Relaxed structures from a DFT study of an adatom of Na on free-standing monolayer 2H-WSe2

They can include metastable forms and reference structures, such as a clean host or a free molecule. Learned potentials proposed many of the starting structures, and made any amorphous part.

A slab (NaSe72W36, net moment 1 μB), relaxed in r2SCAN+rVV10:
109
Lattice="19.7951 0 0 -9.8975 17.143 0 0 0 19" pbc="T T F"
Se 0.002 1.907 6.803
Se 3.308 1.908 6.777
Se 6.603 1.907 6.784
Se 9.9 1.905 6.775
Se 13.197 1.906 6.784
Se 16.491 1.908 6.777
Se -1.65 4.76 6.787
Se 1.654 4.76 6.787
Se 4.954 4.762 6.784
Se 8.251 4.762 6.777
Se 11.548 4.762 6.778
Se 14.845 4.762 6.784
Se -3.297 7.619 6.779
Se 0.002 7.618 6.777
Se 3.302 7.619 6.779
Se 6.601 7.618 6.775
Se 9.9 7.617 6.777
Se 13.198 7.618 6.775
Se -4.946 10.475 6.779
Se -1.648 10.475 6.777
Se 1.652 10.475 6.777
Se 4.95 10.475 6.779
Se 8.251 10.472 6.784
Se 11.548 10.472 6.784
Se -6.598 13.331 6.787
Se -3.297 13.333 6.777
Se 0.002 13.333 6.777
Se 3.302 13.333 6.777
Se 6.603 13.331 6.787
Se 9.9 13.325 6.777
Se -8.243 16.188 6.803
Se -4.946 16.192 6.787
Se -1.646 16.189 6.779
Se 1.651 16.189 6.779
Se 4.951 16.192 6.787
Se 8.248 16.188 6.803
W 6.606 -0.001 8.445
W 9.9 0.005 8.442
W 13.194 -0.001 8.445
W 4.948 2.855 8.449
W 8.258 2.858 8.443
W 11.541 2.858 8.443
W 14.851 2.855 8.449
W -3.3 5.718 8.445
W 0.002 5.72 8.447
W 3.304 5.718 8.445
W 6.606 5.719 8.443
W 9.899 5.714 8.442
W 13.193 5.719 8.443
W -1.644 8.571 8.442
W 1.648 8.571 8.442
W 4.956 8.568 8.442
W 8.248 8.563 8.443
W 11.551 8.563 8.443
W 14.844 8.568 8.442
W -6.593 11.423 8.445
W -3.295 11.43 8.442
W 0.002 11.428 8.44
W 3.299 11.431 8.442
W 6.597 11.423 8.445
W 9.9 11.431 8.449
W -4.941 14.281 8.447
W -1.649 14.282 8.442
W 1.653 14.282 8.442
W 4.945 14.282 8.447
W 0.003 0 8.459
W 3.316 0.021 8.452
W 16.483 0.022 8.452
W 1.678 2.858 8.453
W 18.121 2.857 8.452
W 8.262 14.261 8.452
W 11.537 14.261 8.452
Se 0.002 1.933 10.104
Se 3.316 1.912 10.126
Se 6.609 1.906 10.107
Se 9.9 1.904 10.11
Se 13.19 1.906 10.107
Se 16.483 1.913 10.126
Se -1.653 4.771 10.109
Se 1.657 4.772 10.109
Se 4.957 4.768 10.107
Se 8.252 4.762 10.107
Se 11.547 4.762 10.107
Se 14.842 4.768 10.107
Se -3.298 7.623 10.106
Se 0.002 7.624 10.109
Se 3.302 7.623 10.106
Se 6.601 7.618 10.11
Se 9.9 7.616 10.107
Se 13.199 7.618 10.11
Se -4.943 10.473 10.106
Se -1.647 10.476 10.105
Se 1.651 10.476 10.105
Se 4.947 10.473 10.106
Se 8.247 10.467 10.107
Se 11.552 10.467 10.107
Se -6.59 13.323 10.109
Se -3.292 13.33 10.109
Se 0.002 13.332 10.105
Se 3.296 13.33 10.109
Se 6.594 13.323 10.109
Se 9.9 13.315 10.126
Se -8.221 16.175 10.104
Se -4.935 16.189 10.109
Se -1.643 16.188 10.106
Se 1.647 16.188 10.106
Se 4.939 16.189 10.109
Se 8.225 16.176 10.104
Na 0.001 -0.001 12.225

A slab (NaSe72W36, net moment 1 μB), relaxed in r2SCAN+rVV10:
109
Lattice="19.7951 0 0 -9.8975 17.143 0 0 0 19" pbc="T T F"
Se 0 1.908 6.801
Se 3.307 1.909 6.776
Se 6.601 1.908 6.784
Se 9.898 1.906 6.775
Se 13.195 1.908 6.784
Se 16.49 1.909 6.776
Se -1.651 4.761 6.786
Se 1.652 4.761 6.786
Se 4.953 4.763 6.784
Se 8.249 4.763 6.778
Se 11.547 4.763 6.778
Se 14.843 4.763 6.784
Se -3.299 7.621 6.779
Se 0.001 7.62 6.777
Se 3.3 7.621 6.779
Se 6.6 7.619 6.775
Se 9.898 7.618 6.777
Se 13.196 7.619 6.775
Se -4.947 10.476 6.78
Se -1.649 10.476 6.777
Se 1.65 10.476 6.778
Se 4.948 10.476 6.779
Se 8.25 10.473 6.784
Se 11.546 10.473 6.784
Se -6.6 13.333 6.786
Se -3.298 13.333 6.777
Se 0 13.334 6.778
Se 3.299 13.333 6.777
Se 6.601 13.332 6.786
Se 9.898 13.325 6.776
Se -8.245 16.189 6.801
Se -4.948 16.193 6.786
Se -1.648 16.19 6.779
Se 1.649 16.19 6.779
Se 4.949 16.193 6.786
Se 8.246 16.189 6.801
W 6.604 0 8.445
W 9.898 0.006 8.442
W 13.192 0 8.445
W 4.946 2.856 8.449
W 8.257 2.86 8.443
W 11.539 2.86 8.443
W 14.85 2.856 8.449
W -3.301 5.719 8.445
W 0.001 5.722 8.447
W 3.302 5.719 8.445
W 6.605 5.72 8.443
W 9.898 5.715 8.442
W 13.191 5.72 8.443
W -1.645 8.572 8.442
W 1.647 8.572 8.442
W 4.954 8.569 8.442
W 8.246 8.563 8.443
W 11.55 8.563 8.443
W 14.842 8.569 8.442
W -6.595 11.424 8.445
W -3.296 11.432 8.442
W 0 11.429 8.441
W 3.298 11.432 8.442
W 6.596 11.424 8.445
W 9.898 11.432 8.449
W -4.942 14.282 8.447
W -1.65 14.283 8.442
W 1.651 14.283 8.442
W 4.943 14.283 8.447
W 0 0.001 8.457
W 3.313 0.023 8.451
W 16.483 0.023 8.451
W 1.677 2.857 8.451
W 18.119 2.857 8.451
W 8.262 14.263 8.451
W 11.535 14.262 8.451
Se 0 1.933 10.104
Se 3.314 1.913 10.126
Se 6.607 1.907 10.106
Se 9.898 1.905 10.11
Se 13.189 1.907 10.106
Se 16.482 1.913 10.126
Se -1.654 4.772 10.108
Se 1.655 4.771 10.108
Se 4.955 4.768 10.106
Se 8.251 4.763 10.107
Se 11.546 4.763 10.107
Se 14.841 4.768 10.106
Se -3.299 7.624 10.106
Se 0.001 7.625 10.11
Se 3.3 7.624 10.106
Se 6.599 7.619 10.11
Se 9.898 7.617 10.107
Se 13.197 7.619 10.11
Se -4.944 10.474 10.106
Se -1.648 10.477 10.105
Se 1.649 10.477 10.105
Se 4.946 10.474 10.106
Se 8.246 10.468 10.106
Se 11.55 10.468 10.106
Se -6.592 13.325 10.108
Se -3.294 13.331 10.11
Se 0 13.333 10.106
Se 3.295 13.331 10.11
Se 6.593 13.325 10.108
Se 9.898 13.317 10.126
Se -8.223 16.177 10.103
Se -4.938 16.19 10.108
Se -1.645 16.189 10.106
Se 1.646 16.189 10.106
Se 4.939 16.19 10.108
Se 8.224 16.177 10.103
Na -0.001 0 12.225

A slab (NaSe72W36, net moment 1 μB), relaxed in r2SCAN+rVV10:
109
Lattice="19.7951 0 0 -9.8975 17.143 0 0 0 19" pbc="T T F"
Se 0.003 1.907 6.779
Se 3.301 1.908 6.775
Se 6.597 1.905 6.765
Se 9.893 1.906 6.769
Se 13.188 1.906 6.766
Se 16.49 1.909 6.787
Se -1.65 4.764 6.772
Se 1.653 4.764 6.773
Se 4.949 4.763 6.766
Se 8.247 4.763 6.764
Se 11.544 4.763 6.767
Se 14.841 4.765 6.771
Se -3.302 7.619 6.768
Se -0.002 7.62 6.771
Se 3.298 7.619 6.765
Se 6.598 7.619 6.766
Se 9.895 7.618 6.763
Se 13.194 7.62 6.767
Se -4.95 10.476 6.765
Se -1.651 10.476 6.766
Se 1.648 10.476 6.767
Se 4.947 10.474 6.767
Se 8.247 10.473 6.767
Se 11.547 10.475 6.765
Se -6.601 13.332 6.768
Se -3.301 13.334 6.767
Se -0.003 13.333 6.765
Se 3.298 13.333 6.772
Se 6.595 13.326 6.765
Se 9.894 13.33 6.773
Se -8.247 16.19 6.772
Se -4.95 16.191 6.769
Se -1.652 16.19 6.766
Se 1.649 16.192 6.77
Se 4.944 16.189 6.774
Se 8.249 16.185 6.783
W 0.011 -0.001 8.437
W 6.599 0.002 8.431
W 13.192 0.006 8.435
W -1.643 2.869 8.437
W 1.655 2.864 8.439
W 4.957 2.863 8.432
W 8.241 2.859 8.429
W 11.545 2.858 8.432
W 14.817 2.866 8.436
W -3.3 5.717 8.436
W 0 5.715 8.436
W 3.306 5.72 8.433
W 6.598 5.713 8.429
W 9.894 5.717 8.429
W 13.192 5.718 8.432
W -4.95 8.574 8.43
W -1.656 8.573 8.431
W 1.653 8.571 8.431
W 4.945 8.569 8.429
W 8.249 8.569 8.429
W 11.54 8.571 8.429
W -6.599 11.427 8.43
W -3.301 11.427 8.429
W -0.002 11.43 8.43
W 3.297 11.426 8.43
W 6.597 11.426 8.432
W 9.899 11.421 8.431
W -8.247 14.283 8.435
W -4.953 14.285 8.431
W -1.65 14.286 8.43
W 1.642 14.285 8.431
W 4.954 14.279 8.435
W 8.236 14.264 8.437
W -6.596 17.141 8.435
W -0.003 17.141 8.431
W 6.59 17.134 8.437
Se 0.014 1.913 10.094
Se 3.312 1.906 10.096
Se 6.601 1.905 10.096
Se 9.89 1.906 10.092
Se 13.178 1.906 10.102
Se 16.479 1.916 10.084
Se -1.651 4.773 10.101
Se 1.658 4.774 10.098
Se 4.953 4.766 10.097
Se 8.247 4.763 10.093
Se 11.541 4.765 10.094
Se 14.836 4.773 10.097
Se -3.303 7.624 10.096
Se -0.001 7.625 10.094
Se 3.3 7.622 10.096
Se 6.598 7.619 10.092
Se 9.895 7.618 10.094
Se 13.192 7.623 10.093
Se -4.95 10.477 10.094
Se -1.651 10.478 10.094
Se 1.647 10.477 10.093
Se 4.945 10.472 10.093
Se 8.247 10.47 10.093
Se 11.548 10.473 10.094
Se -6.597 13.328 10.095
Se -3.3 13.333 10.092
Se -0.004 13.332 10.095
Se 3.294 13.33 10.092
Se 6.59 13.317 10.103
Se 9.899 13.321 10.095
Se -8.239 16.185 10.1
Se -4.945 16.189 10.095
Se -1.651 16.189 10.094
Se 1.644 16.19 10.094
Se 4.936 16.184 10.098
Se 8.249 16.171 10.087
Na 18.124 0.944 12.237

A slab (NaSe72W36, net moment 1 μB), relaxed in HSE06:
109
Lattice="19.7233 0 0 -9.8616 17.0809 0 0 0 19" pbc="T T F"
Se 3.295 1.902 6.745
Se 9.862 1.898 6.745
Se 16.429 1.902 6.746
Se 8.219 4.745 6.746
Se 11.504 4.745 6.746
Se -3.287 7.592 6.749
Se 0 7.591 6.748
Se 3.287 7.592 6.749
Se 6.575 7.591 6.745
Se 9.862 7.59 6.746
Se 13.149 7.591 6.745
Se -4.93 10.438 6.749
Se -1.644 10.438 6.748
Se 1.644 10.438 6.748
Se 4.93 10.437 6.749
Se -3.287 13.285 6.748
Se 0 13.285 6.748
Se 3.287 13.285 6.748
Se 9.861 13.276 6.745
Se -1.643 16.131 6.749
Se 1.643 16.131 6.749
Se 0 1.898 6.77
Se 6.576 1.9 6.753
Se 13.147 1.9 6.753
Se -1.645 4.742 6.757
Se 1.645 4.742 6.757
Se 4.933 4.745 6.753
Se 14.79 4.745 6.753
Se 8.219 10.435 6.753
Se 11.504 10.436 6.753
Se -6.578 13.285 6.757
Se 6.577 13.285 6.757
Se -8.218 16.132 6.77
Se -4.933 16.134 6.757
Se 4.932 16.134 6.757
Se 8.218 16.132 6.769
W -0.001 -0.001 8.427
W 3.3 0.025 8.418
W 6.58 -0.001 8.412
W 9.862 0.003 8.409
W 13.143 -0.001 8.412
W 16.424 0.025 8.419
W 1.672 2.845 8.419
W 4.929 2.846 8.415
W 8.225 2.849 8.409
W 11.498 2.849 8.409
W 14.794 2.846 8.415
W 18.052 2.845 8.419
W -3.289 5.698 8.412
W 0 5.699 8.415
W 3.289 5.698 8.412
W 6.58 5.698 8.409
W 9.862 5.693 8.408
W 13.143 5.698 8.409
W -1.641 8.541 8.409
W 1.641 8.541 8.409
W 4.934 8.538 8.409
W 8.217 8.533 8.409
W 11.507 8.533 8.409
W 14.789 8.538 8.409
W -6.571 11.383 8.412
W -3.285 11.389 8.409
W 0 11.387 8.408
W 3.285 11.389 8.409
W 6.571 11.383 8.412
W 9.861 11.389 8.415
W -4.926 14.231 8.415
W -1.644 14.231 8.409
W 1.644 14.231 8.409
W 4.926 14.231 8.415
W 8.234 14.211 8.418
W 11.489 14.21 8.418
Se 0 1.92 10.075
Se 3.304 1.907 10.092
Se 6.583 1.9 10.07
Se 9.862 1.898 10.073
Se 13.141 1.9 10.07
Se 16.42 1.907 10.092
Se 8.22 4.746 10.071
Se 11.503 4.746 10.07
Se -1.648 4.753 10.072
Se 1.648 4.752 10.072
Se 4.937 4.751 10.07
Se 14.786 4.751 10.07
Se -3.288 7.596 10.07
Se 0 7.597 10.073
Se 3.288 7.595 10.07
Se 6.574 7.591 10.073
Se 9.862 7.589 10.07
Se 13.149 7.591 10.073
Se -4.928 10.436 10.07
Se -1.643 10.439 10.069
Se 1.643 10.439 10.069
Se 4.927 10.435 10.07
Se 8.216 10.43 10.07
Se 11.507 10.43 10.07
Se -6.57 13.277 10.072
Se -3.283 13.282 10.073
Se 0 13.284 10.069
Se 3.282 13.282 10.073
Se 6.57 13.277 10.072
Se 9.862 13.266 10.092
Se -8.199 16.12 10.075
Se -4.922 16.131 10.072
Se -1.64 16.13 10.07
Se 1.64 16.13 10.07
Se 4.921 16.131 10.072
Se 8.198 16.12 10.075
Na -0.002 0 12.255

A slab (NaSe72W36, net moment 1 μB), relaxed in HSE06:
109
Lattice="19.7233 0 0 -9.8616 17.0809 0 0 0 19" pbc="T T F"
Se -0.01 1.892 6.669
Se 3.285 1.903 6.664
Se 6.574 1.897 6.657
Se 9.862 1.897 6.657
Se 13.151 1.902 6.661
Se 16.446 1.893 6.669
Se -1.643 4.737 6.672
Se 1.647 4.74 6.664
Se 4.931 4.745 6.658
Se 8.218 4.745 6.653
Se 11.505 4.745 6.657
Se 14.79 4.74 6.663
Se -3.286 7.585 6.663
Se -0.001 7.585 6.664
Se 3.287 7.591 6.657
Se 6.575 7.591 6.654
Se 9.861 7.591 6.653
Se 13.149 7.591 6.656
Se -4.931 10.438 6.659
Se -1.644 10.438 6.659
Se 1.644 10.438 6.659
Se 4.931 10.438 6.657
Se 8.218 10.437 6.657
Se 11.506 10.438 6.656
Se -6.579 13.289 6.663
Se -3.287 13.285 6.659
Se 0 13.285 6.658
Se 3.292 13.289 6.664
Se 6.58 13.284 6.662
Se 9.856 13.285 6.663
Se -8.224 16.136 6.673
Se -4.936 16.134 6.664
Se -1.644 16.132 6.659
Se 1.65 16.134 6.664
Se 4.938 16.136 6.673
Se 8.219 16.143 6.669
W 3.286 0.007 8.328
W 6.575 0.001 8.321
W 9.862 0 8.32
W 13.151 0.009 8.328
W 16.442 0.003 8.343
W 19.72 0.002 8.343
W -1.643 2.843 8.343
W 1.642 2.846 8.325
W 4.936 2.849 8.321
W 8.218 2.849 8.318
W 11.502 2.848 8.32
W 14.792 2.845 8.324
W 0.005 5.688 8.328
W 3.292 5.697 8.321
W 6.576 5.694 8.317
W 9.86 5.695 8.316
W 13.145 5.697 8.32
W 16.431 5.688 8.328
W -4.932 8.54 8.32
W -1.644 8.541 8.323
W 1.645 8.54 8.321
W 4.933 8.539 8.318
W 8.218 8.538 8.316
W 11.503 8.539 8.317
W -6.575 11.386 8.32
W -3.287 11.387 8.32
W 0 11.387 8.321
W 3.288 11.387 8.321
W 6.574 11.382 8.32
W 9.863 11.382 8.32
W -4.93 14.233 8.323
W -1.643 14.233 8.321
W 1.642 14.233 8.323
W 4.94 14.231 8.328
W 8.217 14.234 8.324
W 11.498 14.232 8.328
Se -0.002 1.896 10.012
Se 3.296 1.905 9.989
Se 6.578 1.899 9.982
Se 9.859 1.899 9.981
Se 13.141 1.905 9.99
Se 16.438 1.897 10.011
Se 1.654 4.748 9.989
Se 4.936 4.747 9.98
Se 8.218 4.747 9.98
Se 11.501 4.747 9.979
Se 14.782 4.748 9.988
Se -1.644 4.755 9.996
Se -3.289 7.592 9.983
Se 0.002 7.592 9.983
Se 3.29 7.593 9.982
Se 6.577 7.59 9.98
Se 9.859 7.59 9.98
Se 13.146 7.593 9.981
Se -4.931 10.438 9.981
Se -1.644 10.44 9.984
Se 1.644 10.438 9.981
Se 4.931 10.435 9.982
Se 8.218 10.432 9.979
Se 11.506 10.435 9.981
Se -6.575 13.283 9.983
Se -3.285 13.284 9.984
Se -0.002 13.284 9.984
Se 3.288 13.283 9.983
Se 6.577 13.274 9.989
Se 9.859 13.274 9.988
Se -8.209 16.126 9.995
Se -4.929 16.133 9.983
Se -1.643 16.132 9.981
Se 1.643 16.133 9.983
Se 4.922 16.127 9.994
Se 8.219 16.134 10.011
Na 18.076 0.946 12.347

A slab (NaSe72W36, charge -1), relaxed in r2SCAN+rVV10:
109
Lattice="19.7951 0 0 -9.8975 17.143 0 0 0 19" pbc="T T F"
Se 8.217 16.161 6.693
Se 0.022 1.849 6.931
Se 3.331 1.92 6.86
Se 6.611 1.905 6.871
Se 9.903 1.902 6.868
Se 13.194 1.905 6.863
Se 16.5 1.871 6.884
Se -1.645 4.735 6.869
Se 14.855 4.746 6.872
Se 1.652 4.761 6.857
Se 4.958 4.768 6.871
Se 8.254 4.763 6.866
Se 11.552 4.761 6.868
Se -3.297 7.611 6.869
Se 0.001 7.609 6.872
Se 3.302 7.617 6.867
Se 6.602 7.622 6.867
Se 9.901 7.621 6.868
Se 13.199 7.617 6.866
Se -4.952 10.478 6.869
Se -1.65 10.473 6.865
Se 1.652 10.475 6.868
Se 4.949 10.478 6.866
Se 8.249 10.473 6.863
Se 11.541 10.487 6.873
Se -6.614 13.346 6.868
Se -3.304 13.335 6.872
Se 0.003 13.332 6.869
Se 3.309 13.337 6.864
Se 6.622 13.346 6.899
Se 9.877 13.351 6.883
Se -8.283 16.234 6.934
Se -4.944 16.188 6.857
Se -1.647 16.189 6.867
Se 1.652 16.185 6.864
Se 4.975 16.207 6.904
W 3.37 0.05 8.538
W 13.172 0.017 8.535
W 14.826 2.842 8.539
W 1.731 2.887 8.537
W 4.965 2.863 8.536
W 8.26 2.859 8.532
W 11.55 2.856 8.533
W 18.134 2.85 8.542
W -3.289 5.704 8.534
W 0.001 5.699 8.535
W 3.293 5.715 8.534
W 6.609 5.72 8.532
W 9.901 5.715 8.532
W 13.203 5.712 8.532
W -1.65 8.57 8.531
W 1.653 8.569 8.531
W 4.949 8.573 8.532
W 8.251 8.573 8.533
W 11.551 8.572 8.532
W 14.846 8.568 8.531
W -6.599 11.438 8.534
W -3.298 11.425 8.531
W -0.002 11.424 8.531
W 3.301 11.434 8.533
W 6.605 11.402 8.535
W 9.878 11.42 8.538
W -4.959 14.29 8.536
W -1.648 14.285 8.531
W 1.657 14.281 8.533
W 4.944 14.28 8.539
W 11.541 14.274 8.543
W 8.258 14.421 8.547
W -3.298 17.133 8.534
W 0.004 17.137 8.532
W 6.738 17.076 8.546
W 9.663 17.009 8.556
Se 0.025 1.887 10.161
Se 3.339 1.924 10.217
Se 6.617 1.905 10.197
Se 9.903 1.902 10.197
Se 13.188 1.905 10.208
Se 16.493 1.885 10.209
Se -1.648 4.749 10.204
Se 1.654 4.771 10.214
Se 4.961 4.773 10.197
Se 8.255 4.764 10.197
Se 11.551 4.762 10.196
Se 14.852 4.753 10.197
Se -3.298 7.615 10.194
Se 0.001 7.614 10.192
Se 3.302 7.62 10.196
Se 6.602 7.622 10.197
Se 9.901 7.62 10.196
Se 13.2 7.618 10.196
Se -4.949 10.475 10.194
Se -1.65 10.473 10.196
Se 1.65 10.475 10.194
Se 4.946 10.475 10.2
Se 8.247 10.468 10.207
Se 11.545 10.481 10.196
Se -6.604 13.336 10.206
Se -3.301 13.332 10.192
Se 0.002 13.33 10.194
Se 3.302 13.333 10.205
Se 6.612 13.334 10.183
Se 9.885 13.337 10.209
Se -8.251 16.218 10.158
Se -4.935 16.185 10.215
Se -1.645 16.188 10.197
Se 1.648 16.184 10.202
Se 4.96 16.204 10.178
Se 8.189 16.146 10.418
Na 0.08 0.056 12.307

A slab (NaSe72W36, charge -1), relaxed in r2SCAN+rVV10:
109
Lattice="19.7951 0 0 -9.8975 17.143 0 0 0 19" pbc="T T F"
Se -0.025 1.887 6.702
Se 3.289 1.924 6.747
Se 6.597 1.9 6.713
Se 9.891 1.906 6.729
Se 13.187 1.906 6.713
Se 16.508 1.903 6.746
Se -1.645 4.756 6.736
Se 1.66 4.752 6.741
Se 4.956 4.765 6.719
Se 8.25 4.765 6.718
Se 11.546 4.76 6.727
Se 14.845 4.753 6.734
Se -3.301 7.609 6.727
Se -0.005 7.615 6.732
Se 3.295 7.621 6.714
Se 6.602 7.619 6.72
Se 9.893 7.616 6.713
Se 13.195 7.621 6.727
Se -4.95 10.477 6.726
Se -1.652 10.477 6.725
Se 1.647 10.476 6.729
Se 4.947 10.473 6.727
Se 8.247 10.475 6.725
Se 11.548 10.477 6.724
Se -6.609 13.339 6.728
Se -3.301 13.334 6.727
Se -0.009 13.329 6.718
Se 3.301 13.341 6.738
Se 6.595 13.325 6.712
Se 9.882 13.339 6.739
Se -8.254 16.198 6.737
Se -4.956 16.192 6.732
Se -1.652 16.19 6.728
Se 1.656 16.191 6.736
Se 4.956 16.195 6.743
Se 8.252 16.204 6.732
W 0 0.019 8.409
W 3.296 0.005 8.397
W 6.598 0.006 8.39
W 13.201 0.024 8.397
W 1.587 2.834 8.396
W 14.815 2.841 8.389
W -1.618 2.852 8.409
W 4.981 2.871 8.388
W 8.229 2.86 8.387
W 11.55 2.852 8.39
W -3.296 5.708 8.397
W 0.006 5.709 8.396
W 3.326 5.732 8.388
W 6.602 5.714 8.385
W 9.894 5.721 8.386
W 13.194 5.718 8.389
W -4.944 8.573 8.39
W -1.664 8.573 8.393
W 1.654 8.567 8.39
W 4.94 8.56 8.386
W 8.254 8.566 8.385
W 11.529 8.567 8.386
W -6.598 11.431 8.39
W -3.301 11.427 8.391
W -0.005 11.433 8.391
W 3.297 11.428 8.39
W 6.599 11.431 8.389
W 9.899 11.417 8.388
W -8.253 14.294 8.398
W -4.959 14.281 8.393
W -1.647 14.282 8.391
W 1.625 14.278 8.393
W 4.974 14.278 8.396
W 8.208 14.287 8.391
W -0.003 17.14 8.39
W 6.611 17.138 8.411
Se 3.302 1.924 10.045
Se 9.887 1.908 10.049
Se 11.542 4.763 10.047
Se 13.192 7.622 10.05
Se 4.947 10.469 10.049
Se 8.248 10.47 10.049
Se 3.298 13.335 10.048
Se 9.882 13.329 10.048
Se -0.011 1.896 10.11
Se 6.6 1.902 10.064
Se 13.178 1.91 10.075
Se 16.493 1.913 10.065
Se -1.645 4.773 10.07
Se 1.668 4.765 10.051
Se 4.96 4.768 10.054
Se 8.249 4.768 10.053
Se 14.837 4.757 10.052
Se -3.304 7.615 10.058
Se -0.002 7.62 10.053
Se 3.298 7.622 10.062
Se 6.603 7.618 10.051
Se 9.891 7.615 10.058
Se -4.95 10.476 10.053
Se -1.651 10.479 10.058
Se 1.648 10.475 10.051
Se 11.546 10.474 10.053
Se -6.605 13.333 10.058
Se -3.3 13.333 10.056
Se -0.01 13.328 10.065
Se 6.593 13.313 10.076
Se -8.241 16.19 10.07
Se -4.95 16.192 10.054
Se -1.652 16.19 10.052
Se 1.65 16.191 10.05
Se 4.941 16.185 10.064
Se 8.253 16.186 10.079
Na 18.085 0.926 12.298

A slab (NaSe72W36, charge -1), relaxed in r2SCAN+rVV10:
109
Lattice="19.7951 0 0 -9.8975 17.143 0 0 0 19" pbc="T T F"
Se 0 1.885 6.721
Se 6.599 1.909 6.725
Se 9.898 1.909 6.733
Se 13.197 1.909 6.725
Se -1.651 4.755 6.735
Se 1.652 4.755 6.735
Se 4.952 4.762 6.725
Se 8.25 4.764 6.724
Se 11.545 4.764 6.724
Se 14.844 4.761 6.725
Se -3.3 7.617 6.727
Se 0 7.617 6.733
Se 3.301 7.617 6.727
Se 6.602 7.619 6.732
Se 9.898 7.617 6.725
Se 13.194 7.619 6.732
Se -4.951 10.478 6.727
Se -1.649 10.478 6.725
Se 1.65 10.478 6.725
Se 4.952 10.479 6.727
Se 8.251 10.476 6.725
Se 11.545 10.476 6.724
Se -6.606 13.337 6.736
Se -3.302 13.337 6.733
Se 0 13.334 6.725
Se 3.303 13.337 6.734
Se 6.607 13.337 6.736
Se -8.266 16.202 6.722
Se -4.955 16.198 6.736
Se -1.652 16.194 6.728
Se 1.653 16.194 6.728
Se 4.956 16.198 6.736
Se 8.267 16.202 6.723
Se 3.295 1.903 6.753
Se 16.5 1.903 6.753
Se 9.898 13.341 6.754
W 0.001 0.002 8.417
W 6.602 0.011 8.395
W 13.193 0.01 8.395
W -1.618 2.852 8.404
W 1.619 2.852 8.404
W 4.973 2.873 8.394
W 8.24 2.865 8.392
W 11.556 2.865 8.392
W 14.823 2.873 8.394
W 0 5.704 8.395
W 3.31 5.714 8.394
W 6.6 5.706 8.392
W 9.898 5.714 8.391
W 13.196 5.705 8.392
W 16.486 5.714 8.394
W -4.941 8.577 8.39
W -1.657 8.577 8.391
W 1.658 8.577 8.391
W 4.942 8.577 8.391
W 8.257 8.577 8.391
W 11.538 8.577 8.391
W -3.3 11.422 8.391
W 0 11.43 8.39
W 3.3 11.422 8.391
W 6.605 11.421 8.394
W 9.898 11.402 8.394
W 13.191 11.42 8.394
W -8.236 14.317 8.405
W -4.959 14.294 8.396
W -1.643 14.291 8.391
W 1.644 14.292 8.391
W 4.96 14.294 8.396
W 8.237 14.317 8.405
W -6.619 17.119 8.404
W 0.001 17.136 8.391
W 6.621 17.119 8.405
Se 0 1.915 10.096
Se 3.302 1.907 10.057
Se 6.603 1.911 10.063
Se 9.898 1.909 10.051
Se 13.193 1.911 10.063
Se 16.494 1.907 10.057
Se -1.654 4.771 10.061
Se 1.655 4.77 10.061
Se 4.955 4.765 10.062
Se 8.251 4.765 10.058
Se 11.544 4.765 10.058
Se 14.841 4.765 10.063
Se -3.3 7.621 10.056
Se 0 7.621 10.051
Se 3.301 7.621 10.056
Se 6.602 7.619 10.051
Se 9.898 7.616 10.057
Se 13.194 7.619 10.051
Se -4.948 10.476 10.056
Se -1.648 10.478 10.056
Se 1.649 10.478 10.056
Se 4.949 10.476 10.056
Se 8.25 10.471 10.063
Se 11.546 10.471 10.063
Se -6.594 13.325 10.061
Se -3.299 13.335 10.052
Se 0 13.333 10.056
Se 3.3 13.335 10.052
Se 6.595 13.325 10.061
Se 9.898 13.332 10.057
Se -8.241 16.188 10.096
Se -4.939 16.193 10.062
Se -1.648 16.192 10.056
Se 1.649 16.192 10.056
Se 4.94 16.193 10.062
Se 8.242 16.188 10.096
Na 0.004 0.006 12.279
